Relaxed surfaces of Hf15N28Y12 (R-3m)

Miller indices refer to the conventional cell with roughly a = 3.3 Å, c = 220.9 Å. A slab's termination, or an adsorbate's site, needn't be the most stable one. Unless it was free, the lattice is the bulk crystal's, which may come from another functional.

A (0001) slab (15 Hf, 28 N and 12 Y atoms), relaxed in PBEsol:
55
Lattice="3.2881 0 0 -1.644 2.8475 0 0 0 87.2166" pbc="T T F"
N 0 0 7.579
Hf 1.644 0.949 8.289
N 0 1.898 9.919
Hf 0 0 11.07
N 1.644 0.949 12.298
Y 0 1.898 13.812
N 0 0 15.287
Hf 1.644 0.949 16.506
N 0 1.898 17.737
Y 0 0 19.219
N 1.644 0.949 20.704
Hf 0 1.898 21.926
N 0 0 23.157
Y 1.644 0.949 24.643
N 0 1.898 26.12
Hf 0 0 27.35
N 1.644 0.949 28.576
Y 0 1.898 30.056
N 0 0 31.542
Hf 1.644 0.949 32.768
N 0 1.898 33.995
Y 0 0 35.479
N 1.644 0.949 36.962
Hf 0 1.898 38.189
N 0 0 39.415
Y 1.644 0.949 40.898
N 0 1.898 42.382
Hf 0 0 43.608
N 1.644 0.949 44.835
Y 0 1.898 46.319
N 0 0 47.802
Hf 1.644 0.949 49.028
N 0 1.898 50.255
Y 0 0 51.737
N 1.644 0.949 53.222
Hf 0 1.898 54.448
N 0 0 55.674
Y 1.644 0.949 57.16
N 0 1.898 58.64
Hf 0 0 59.867
N 1.644 0.949 61.097
Y 0 1.898 62.574
N 0 0 64.06
Hf 1.644 0.949 65.291
N 0 1.898 66.513
Y 0 0 67.997
N 1.644 0.949 69.48
Hf 0 1.898 70.711
N 0 0 71.93
Y 1.644 0.949 73.404
N 0 1.898 74.919
Hf 0 0 76.146
N 1.644 0.949 77.298
Hf 0 1.898 78.928
N 0 0 79.638

A (0 1 -1 11) slab (60 Hf, 112 N and 48 Y atoms), relaxed in PBEsol with the first 81 atoms held:
220
Lattice="3.2881 0 0 1.644 74.3635 0 0 0 26.433" pbc="T T F"
Y 3.288 39.921 11.202
N 1.644 60.311 11.217
Hf 1.644 6.605 11.271
N 3.288 27.279 11.326
Hf 3.288 1.102 11.449
Hf 1.644 34.295 11.363
N 3.288 54.812 11.396
N 1.644 21.759 11.502
N 1.644 49.311 11.575
Hf 3.288 69.966 11.628
N 3.288 16.257 11.681
N 3.288 43.808 11.753
Hf 1.644 64.465 11.807
N 1.644 10.756 11.859
Hf 3.288 31.273 11.893
N 1.644 38.289 11.929
N 3.288 5.257 12.038
Hf 3.288 58.963 11.985
Y 1.644 25.646 12.054
Y 3.288 20.157 12.234
N 3.288 33.564 12.218
Hf 1.644 53.463 12.164
N 3.288 74.119 12.217
Hf 3.288 47.958 12.342
Y 1.644 14.65 12.412
N 1.644 68.619 12.396
Hf 1.644 42.457 12.52
Y 3.288 9.158 12.592
N 1.644 29.503 12.601
N 3.288 63.115 12.574
Hf 3.288 36.939 12.696
Y 1.644 3.653 12.769
N 3.288 24.052 12.786
N 1.644 57.616 12.753
N 3.288 52.112 12.931
Y 1.644 72.519 12.949
N 1.644 18.552 12.965
N 3.288 13.056 13.144
N 1.644 46.616 13.11
Y 3.288 67.012 13.126
N 1.644 7.552 13.322
N 3.288 41.116 13.289
Y 1.644 61.515 13.306
Hf 3.288 28.229 13.379
N 3.288 2.053 13.501
N 1.644 35.665 13.474
Y 3.288 56.01 13.483
Hf 1.644 22.711 13.555
Hf 3.288 17.21 13.733
Y 1.644 50.518 13.663
N 3.288 70.913 13.679
Y 3.288 45.01 13.841
Hf 1.644 11.705 13.911
N 3.288 31.604 13.857
N 1.644 65.413 13.858
Y 1.644 39.521 14.021
N 3.288 59.911 14.037
Hf 3.288 6.205 14.09
N 1.644 26.879 14.146
Hf 3.288 33.895 14.182
N 1.644 54.412 14.216
Hf 1.644 0.703 14.268
N 3.288 21.359 14.322
N 3.288 48.911 14.394
Hf 1.644 69.566 14.447
N 1.644 15.857 14.5
N 1.644 43.409 14.573
Hf 3.288 64.066 14.626
N 3.288 10.356 14.679
Hf 1.644 30.873 14.712
N 3.288 37.889 14.749
Hf 1.644 58.563 14.804
N 1.644 4.857 14.858
Y 3.288 25.247 14.873
N 1.644 33.164 15.037
Hf 3.288 53.063 14.983
N 1.644 73.719 15.036
Y 1.644 19.758 15.053
Y 3.288 14.25 15.231
Hf 1.644 47.558 15.161
N 3.288 68.219 15.215
Y 1.644 62.184 7.712
N 3.288 31.329 7.794
N 3.288 41.729 7.937
Y 3.288 56.697 7.871
N 1.644 8.164 7.981
Y 1.644 51.204 8.046
Hf 1.644 23.55 8.148
N 1.644 36.441 8.101
N 3.288 2.634 8.153
Hf 3.288 29.325 8.165
Y 1.644 40.387 8.205
Y 3.288 45.724 8.221
Hf 3.288 18.009 8.323
N 3.288 71.479 8.334
Hf 3.288 7.111 8.533
Hf 1.644 12.514 8.499
N 1.644 28.001 8.466
N 3.288 60.738 8.482
N 1.644 65.979 8.485
Hf 3.288 35.27 8.612
N 1.644 55.253 8.648
Hf 1.644 1.594 8.716
N 3.288 22.278 8.692
N 3.288 49.758 8.828
N 1.644 16.758 8.873
Hf 1.644 31.979 8.879
Hf 1.644 70.435 8.897
N 1.644 44.347 8.986
Hf 3.288 64.912 8.992
N 3.288 11.285 9.063
Y 3.288 26.217 9.106
N 1.644 33.947 9.112
Hf 1.644 59.411 9.247
N 1.644 5.675 9.347
N 3.288 38.827 9.256
Y 1.644 20.647 9.359
Hf 3.288 53.927 9.428
N 3.288 0.16 9.539
Y 3.288 15.134 9.549
Y 1.644 9.59 9.641
Hf 3.288 42.827 9.583
Hf 1.644 48.435 9.611
N 3.288 69.006 9.724
Y 3.288 4.12 9.763
Hf 1.644 37.558 9.772
N 1.644 63.386 9.788
N 3.288 57.985 9.895
Y 3.288 72.968 9.939
N 1.644 24.511 9.963
N 3.288 29.821 10.094
N 1.644 52.496 10.072
Y 1.644 67.434 10.119
N 3.288 18.976 10.153
N 3.288 46.985 10.24
N 1.644 13.469 10.326
N 3.288 7.98 10.493
N 1.644 41.521 10.472
Y 3.288 61.941 10.517
N 3.288 36.022 10.611
N 1.644 2.472 10.678
Hf 1.644 28.597 10.685
Y 1.644 56.469 10.679
Hf 3.288 23.135 10.774
N 1.644 32.034 10.927
Y 3.288 50.975 10.855
N 1.644 71.33 10.857
Hf 1.644 17.617 10.956
Y 1.644 45.43 11.033
N 3.288 65.797 11.046
Hf 3.288 12.121 11.139
Hf 3.288 42.024 15.295
Y 1.644 8.748 15.405
Hf 1.644 36.566 15.391
N 1.644 62.733 15.386
N 1.644 23.686 15.545
N 3.288 29.166 15.455
Y 3.288 3.193 15.577
N 3.288 57.199 15.575
N 3.288 18.183 15.714
N 1.644 51.692 15.755
Y 3.288 72.06 15.753
N 1.644 12.652 15.947
N 3.288 46.177 15.94
Y 1.644 66.589 15.915
N 3.288 35.324 15.988
N 1.644 40.655 16.116
N 3.288 7.186 16.194
Hf 1.644 27.634 16.303
Y 3.288 61.095 16.313
N 1.644 1.67 16.36
Hf 3.288 22.301 16.526
Y 1.644 55.561 16.494
N 1.644 70.545 16.537
N 3.288 65.144 16.645
Hf 1.644 16.819 16.713
Y 3.288 50.041 16.67
N 1.644 59.523 16.708
Hf 1.644 5.736 16.823
N 3.288 26.379 16.807
Y 1.644 44.557 16.799
Hf 3.288 11.372 16.87
N 1.644 31.273 16.911
N 3.288 54.004 16.894
Hf 3.288 0.24 17.005
N 1.644 20.946 16.986
Y 3.288 38.938 16.96
Hf 1.644 33.248 17.12
N 1.644 48.483 17.086
N 3.288 15.435 17.181
Hf 3.288 69.119 17.185
Hf 3.288 29.945 17.446
N 3.288 42.852 17.366
Hf 1.644 63.617 17.439
N 1.644 9.834 17.459
Hf 3.288 58.094 17.535
N 3.288 4.412 17.604
N 1.644 37.17 17.599
Hf 1.644 52.57 17.716
N 3.288 73.278 17.784
Y 1.644 24.805 17.868
Hf 3.288 35.844 17.924
Hf 1.644 41.606 17.929
Hf 3.288 47.046 17.896
N 3.288 62.551 17.947
Y 3.288 19.375 18.007
N 1.644 28.784 17.96
N 1.644 67.792 17.95
N 3.288 23.482 18.131
N 1.644 57.05 18.098
Y 3.288 8.452 18.213
Y 1.644 13.882 18.189
N 1.644 18.03 18.282
N 3.288 33.834 18.252
N 3.288 51.529 18.278
Y 1.644 2.965 18.386
N 1.644 45.991 18.449
N 3.288 12.515 18.47
Y 1.644 71.832 18.562
Y 3.288 66.347 18.719

A (0 1 -1 11) slab (60 Hf, 112 N and 48 Y atoms), relaxed in PBEsol with the first 82 atoms held:
220
Lattice="3.2881 0 0 1.644 74.3635 0 0 0 26.4687" pbc="T T F"
N 3.288 24.558 11.128
N 3.288 52.109 11.2
N 1.644 19.056 11.306
Hf 1.644 72.764 11.253
N 1.644 46.607 11.379
Hf 3.288 67.264 11.432
N 3.288 13.554 11.485
Hf 1.644 34.071 11.518
N 3.288 41.088 11.555
Hf 1.644 61.761 11.61
N 1.644 8.055 11.664
Y 3.288 28.445 11.679
N 3.288 2.554 11.842
N 1.644 36.363 11.843
Hf 3.288 56.261 11.789
Y 1.644 22.956 11.859
Y 3.288 17.449 12.037
Hf 1.644 50.756 11.967
N 3.288 71.418 12.021
Hf 3.288 45.256 12.146
Y 1.644 11.957 12.217
N 3.288 32.302 12.226
N 1.644 65.913 12.199
Hf 1.644 39.738 12.322
Y 3.288 6.451 12.395
N 1.644 26.851 12.412
N 3.288 60.414 12.378
Y 1.644 0.954 12.574
N 3.288 21.35 12.59
N 1.644 54.91 12.556
N 3.288 49.415 12.735
N 1.644 15.855 12.77
Y 1.644 69.811 12.752
N 3.288 10.351 12.948
N 1.644 43.914 12.914
Y 3.288 64.314 12.931
Hf 1.644 31.027 13.004
N 1.644 4.852 13.127
N 3.288 38.464 13.1
Y 1.644 58.808 13.109
Hf 3.288 25.509 13.18
Y 3.288 53.317 13.289
N 1.644 73.711 13.305
Hf 1.644 20.009 13.359
Hf 3.288 14.504 13.537
N 1.644 34.403 13.483
Y 1.644 47.809 13.466
N 3.288 68.211 13.484
Y 3.288 42.32 13.647
Hf 1.644 9.004 13.715
N 1.644 62.71 13.662
N 3.288 29.677 13.771
Hf 1.644 36.694 13.807
N 3.288 57.211 13.841
Hf 3.288 3.501 13.894
N 1.644 24.158 13.947
N 1.644 51.709 14.019
N 3.288 18.656 14.126
Hf 3.288 72.364 14.072
N 3.288 46.207 14.198
N 1.644 13.155 14.304
Hf 3.288 33.672 14.338
Hf 1.644 66.864 14.251
N 1.644 40.688 14.374
Hf 3.288 61.361 14.43
N 3.288 7.655 14.483
Y 1.644 28.045 14.498
Hf 1.644 55.862 14.608
N 1.644 2.154 14.661
Y 3.288 22.556 14.679
N 3.288 35.963 14.662
Hf 3.288 50.357 14.786
N 1.644 71.018 14.84
Y 1.644 17.049 14.856
Y 3.288 11.557 15.036
N 1.644 31.902 15.045
Hf 1.644 44.856 14.965
N 3.288 65.514 15.018
Hf 3.288 39.338 15.141
Y 1.644 6.052 15.214
N 3.288 26.451 15.231
N 1.644 60.015 15.197
Hf 1.644 36.96 7.644
N 1.644 35.021 7.725
Y 3.288 53.971 7.695
Y 1.644 48.472 7.858
Hf 1.644 20.766 7.978
Y 3.288 42.882 8.037
N 1.644 74.324 7.964
Hf 3.288 15.285 8.12
N 3.288 68.794 8.136
Hf 1.644 9.794 8.303
N 1.644 63.275 8.318
Hf 3.288 4.309 8.482
N 3.288 19.533 8.513
N 3.288 30.159 8.477
N 1.644 52.528 8.464
N 3.288 57.773 8.467
Hf 3.288 73.271 8.515
N 1.644 24.872 8.557
N 3.288 37.597 8.629
N 3.288 47.027 8.63
N 1.644 14.038 8.675
Y 1.644 28.804 8.699
Hf 3.288 34.071 8.668
Hf 1.644 67.754 8.698
Y 3.288 23.57 8.811
N 1.644 41.403 8.801
N 3.288 8.548 8.857
Hf 3.288 62.231 8.88
N 1.644 3.082 9.047
Hf 1.644 56.706 8.973
Y 1.644 17.893 9.173
Hf 3.288 51.198 9.231
Y 3.288 12.413 9.344
N 1.644 71.835 9.329
Hf 1.644 45.683 9.412
Y 1.644 6.926 9.533
N 1.644 32.724 9.543
N 3.288 66.321 9.522
Y 3.288 1.386 9.624
Hf 3.288 40.02 9.613
N 1.644 60.801 9.706
Y 3.288 70.28 9.745
N 1.644 21.713 9.768
N 3.288 27.301 9.756
N 3.288 55.179 9.768
N 1.644 49.773 9.877
Y 1.644 64.764 9.922
N 3.288 16.246 9.957
N 3.288 44.264 10.045
N 1.644 10.761 10.138
Hf 3.288 31.312 10.079
Y 3.288 59.229 10.101
Hf 1.644 25.949 10.224
N 3.288 5.265 10.31
N 3.288 34.926 10.444
N 1.644 38.886 10.434
Y 1.644 53.737 10.499
N 3.288 74.14 10.476
Hf 3.288 20.378 10.607
Y 3.288 48.256 10.662
N 1.644 68.632 10.66
Hf 1.644 14.905 10.759
Y 1.644 42.736 10.815
N 3.288 63.125 10.84
Hf 3.288 9.412 10.939
Hf 3.288 37.078 10.866
N 1.644 30.012 11.035
N 1.644 57.591 11.027
Hf 1.644 3.918 11.123
Y 3.288 0.545 15.388
N 1.644 20.988 15.355
N 3.288 54.53 15.368
N 3.288 15.482 15.506
N 1.644 48.997 15.555
Y 3.288 69.354 15.559
N 1.644 9.98 15.693
Hf 3.288 30.685 15.748
N 3.288 43.491 15.73
Y 1.644 63.856 15.736
N 1.644 38.093 15.778
N 3.288 4.451 15.928
Hf 1.644 25.148 15.932
Y 3.288 58.385 15.897
N 3.288 73.347 16.176
Hf 3.288 19.556 16.3
N 3.288 33.798 16.348
Y 1.644 52.89 16.294
N 1.644 67.83 16.342
Hf 1.644 14.122 16.518
Y 3.288 47.355 16.475
N 3.288 62.341 16.519
N 1.644 29.347 16.607
N 1.644 56.94 16.628
Hf 3.288 8.624 16.697
Y 1.644 41.805 16.701
N 3.288 51.319 16.69
N 1.644 18.222 16.771
N 3.288 23.804 16.771
Hf 1.644 71.897 16.805
Hf 1.644 3.172 16.852
Hf 3.288 36.028 16.931
N 1.644 45.806 16.869
N 3.288 12.754 16.972
Hf 3.288 66.399 16.987
N 3.288 40.279 17.061
N 1.644 7.235 17.164
Hf 1.644 60.915 17.167
N 3.288 1.633 17.442
Y 3.288 27.631 17.369
Hf 1.644 33.305 17.358
Hf 3.288 55.412 17.422
Hf 1.644 49.89 17.517
N 3.288 70.572 17.587
Y 1.644 21.958 17.715
Hf 1.644 38.713 17.748
Hf 3.288 44.367 17.694
Y 3.288 16.678 17.826
N 1.644 65.074 17.766
N 1.644 35.218 17.864
N 1.644 54.346 17.929
N 3.288 59.588 17.933
Y 1.644 11.186 17.99
N 3.288 20.655 17.953
N 1.644 26.006 18.021
N 3.288 31.537 18.031
N 1.644 15.335 18.087
N 3.288 48.847 18.078
Y 1.644 0.252 18.196
Y 3.288 5.684 18.172
N 3.288 37.665 18.249
N 3.288 9.837 18.262
N 1.644 43.342 18.268
Hf 1.644 30.31 18.427
Y 1.644 69.125 18.368
N 1.644 4.315 18.452
Y 3.288 63.628 18.544
Hf 3.288 24.761 18.553
Y 1.644 58.141 18.701

A (01-18) slab (60 Hf, 112 N and 48 Y atoms), relaxed in PBEsol with the first 81 atoms held:
220
Lattice="3.2881 0 0 0 74.0174 0 0 0 26.3848" pbc="T T F"
Hf 1.644 30.333 11.063
Y 0 41.642 11.275
N 1.644 51.038 11.29
Hf 0 60.699 11.332
Y 0 5.751 11.391
N 1.644 15.162 11.407
Hf 0 24.825 11.449
N 1.644 33.724 11.413
N 1.644 70.364 11.375
Hf 1.644 36.026 11.65
N 0 45.547 11.678
Hf 1.644 55.21 11.72
Y 1.644 0.265 11.779
N 0 9.669 11.795
Hf 1.644 19.336 11.837
N 0 64.871 11.763
N 0 29.013 11.881
N 1.644 40.038 12.064
Hf 0 49.716 12.108
N 1.644 4.181 12.183
Hf 0 13.841 12.225
N 1.644 59.382 12.151
Y 0 68.786 12.166
N 1.644 23.504 12.267
Hf 0 33.026 12.295
N 0 35.328 12.533
Hf 1.644 44.226 12.496
N 0 53.889 12.538
Hf 1.644 8.352 12.613
Y 1.644 63.3 12.555
N 0 72.705 12.571
N 0 18.013 12.655
Y 1.644 27.41 12.67
Hf 0 38.719 12.882
N 1.644 48.404 12.927
Y 0 57.805 12.942
Hf 0 2.86 13.001
N 1.644 12.522 13.043
N 1.644 67.216 12.959
Y 0 21.931 13.059
N 1.644 31.284 13.07
N 0 42.915 13.315
Y 1.644 52.324 13.331
N 0 61.725 13.347
N 0 7.034 13.431
Y 1.644 16.435 13.447
Hf 1.644 71.388 13.389
N 0 25.845 13.463
N 1.644 37.475 13.708
Y 0 46.828 13.719
N 1.644 56.237 13.735
N 1.644 1.544 13.819
Y 0 10.954 13.836
Hf 0 65.899 13.777
N 1.644 20.355 13.851
Hf 0 30.04 13.896
Y 1.644 41.349 14.108
N 0 50.746 14.123
Y 1.644 5.459 14.223
N 0 14.87 14.24
N 0 33.432 14.245
Hf 1.644 60.407 14.165
N 0 70.072 14.207
Hf 1.644 24.533 14.282
Hf 0 35.734 14.483
N 1.644 45.255 14.511
N 1.644 9.377 14.627
Hf 0 54.918 14.553
N 1.644 64.578 14.595
Y 0 73.99 14.612
Hf 0 19.043 14.67
N 1.644 28.721 14.714
N 0 39.746 14.897
Hf 1.644 49.424 14.941
N 0 3.889 15.015
N 0 59.09 14.983
Y 1.644 68.494 14.999
Hf 1.644 13.549 15.058
N 0 23.212 15.1
Hf 1.644 32.733 15.128
Hf 0 43.934 15.329
Y 1.644 52.776 7.713
Y 1.644 16.903 7.83
N 0 43.316 7.946
N 0 62.111 7.989
Hf 1.644 71.948 7.984
N 0 7.381 8.083
N 0 26.277 8.09
Y 0 47.316 8.076
Y 0 11.429 8.192
N 0 32.966 8.189
N 1.644 37.994 8.325
Y 1.644 41.985 8.265
N 1.644 56.596 8.344
Hf 0 66.486 8.335
N 1.644 2.05 8.428
Y 1.644 6.028 8.407
N 1.644 20.726 8.462
Hf 0 30.97 8.527
N 0 51.358 8.541
Hf 1.644 61.078 8.583
N 0 70.737 8.57
Y 0 0.756 8.728
N 0 15.481 8.658
Hf 1.644 25.244 8.713
Hf 0 36.846 8.884
N 1.644 45.97 8.894
Hf 0 55.551 8.894
N 1.644 10.081 9.002
Hf 0 19.681 9.013
N 1.644 29.629 8.983
N 1.644 65.28 8.951
Hf 1.644 33.556 9.333
Y 1.644 69.127 9.297
N 0 40.46 9.37
Hf 1.644 50.07 9.361
N 0 4.539 9.505
Hf 1.644 14.19 9.476
N 1.644 35.544 9.468
Hf 0 44.48 9.547
N 0 59.676 9.453
Hf 0 8.572 9.649
N 0 23.827 9.558
Y 0 27.839 9.587
Y 0 63.608 9.584
N 1.644 54.057 9.746
N 1.644 72.964 9.738
N 1.644 18.183 9.864
Hf 1.644 39.206 9.93
Y 1.644 58.119 9.916
Hf 1.644 3.202 10.039
Y 1.644 22.257 10.024
N 0 48.65 10.048
N 0 67.508 10.13
N 0 12.77 10.162
N 0 31.543 10.464
N 1.644 43.207 10.489
Y 0 52.641 10.526
N 1.644 62.035 10.504
N 1.644 7.328 10.619
Y 0 16.766 10.642
N 1.644 26.2 10.609
Hf 0 71.663 10.627
N 0 37.717 10.836
Y 1.644 47.135 10.897
N 0 56.513 10.909
N 0 1.817 11.029
Y 1.644 11.248 11.01
N 0 20.642 11.024
Hf 1.644 66.202 10.991
Hf 0 8.047 15.398
N 1.644 53.615 15.364
Y 0 63.001 15.38
N 1.644 72.433 15.36
N 1.644 17.739 15.481
Y 0 27.138 15.506
N 1.644 35.07 15.459
Hf 1.644 38.42 15.641
Y 1.644 57.487 15.748
Hf 1.644 2.588 15.764
N 0 48.088 15.77
N 0 66.921 15.771
N 0 12.214 15.887
Y 1.644 21.614 15.862
N 0 30.98 15.897
N 1.644 42.583 16.179
N 1.644 61.48 16.227
N 1.644 6.742 16.259
Hf 0 71.047 16.349
N 1.644 25.62 16.353
N 0 37.167 16.443
Y 0 52.005 16.357
Y 0 16.132 16.474
N 0 56.07 16.527
N 0 20.2 16.644
N 0 1.286 16.652
Y 1.644 46.506 16.704
Hf 1.644 65.676 16.741
Y 1.644 10.642 16.806
N 1.644 50.448 16.82
N 1.644 14.575 16.937
Hf 1.644 29.886 16.914
Hf 0 60.062 16.915
N 1.644 69.71 16.884
Hf 0 24.201 17.029
Y 0 5.123 17.093
N 1.644 33.087 17.123
Y 0 40.897 17.058
N 0 44.831 17.343
N 0 8.969 17.438
Hf 1.644 54.575 17.379
N 0 64.168 17.389
Hf 1.644 18.702 17.497
N 0 28.31 17.524
Hf 1.644 35.078 17.547
Hf 0 49.045 17.689
N 1.644 58.771 17.733
Y 1.644 73.494 17.66
N 1.644 3.513 17.822
Hf 0 13.172 17.807
N 1.644 22.899 17.849
N 1.644 39.224 17.751
N 0 53.53 17.929
N 0 17.658 18.045
Hf 1.644 43.603 17.959
Y 0 68.222 17.983
N 0 72.2 17.961
Hf 1.644 7.764 18.055
Hf 0 32.375 18.215
Hf 0 37.901 18.248
Y 1.644 62.821 18.199
Y 1.644 26.988 18.324
N 1.644 48.014 18.287
N 1.644 66.869 18.306
Hf 0 2.302 18.406
N 1.644 12.139 18.401
N 1.644 30.99 18.568
N 0 34.597 18.633
Y 0 57.349 18.56
Y 0 21.486 18.676
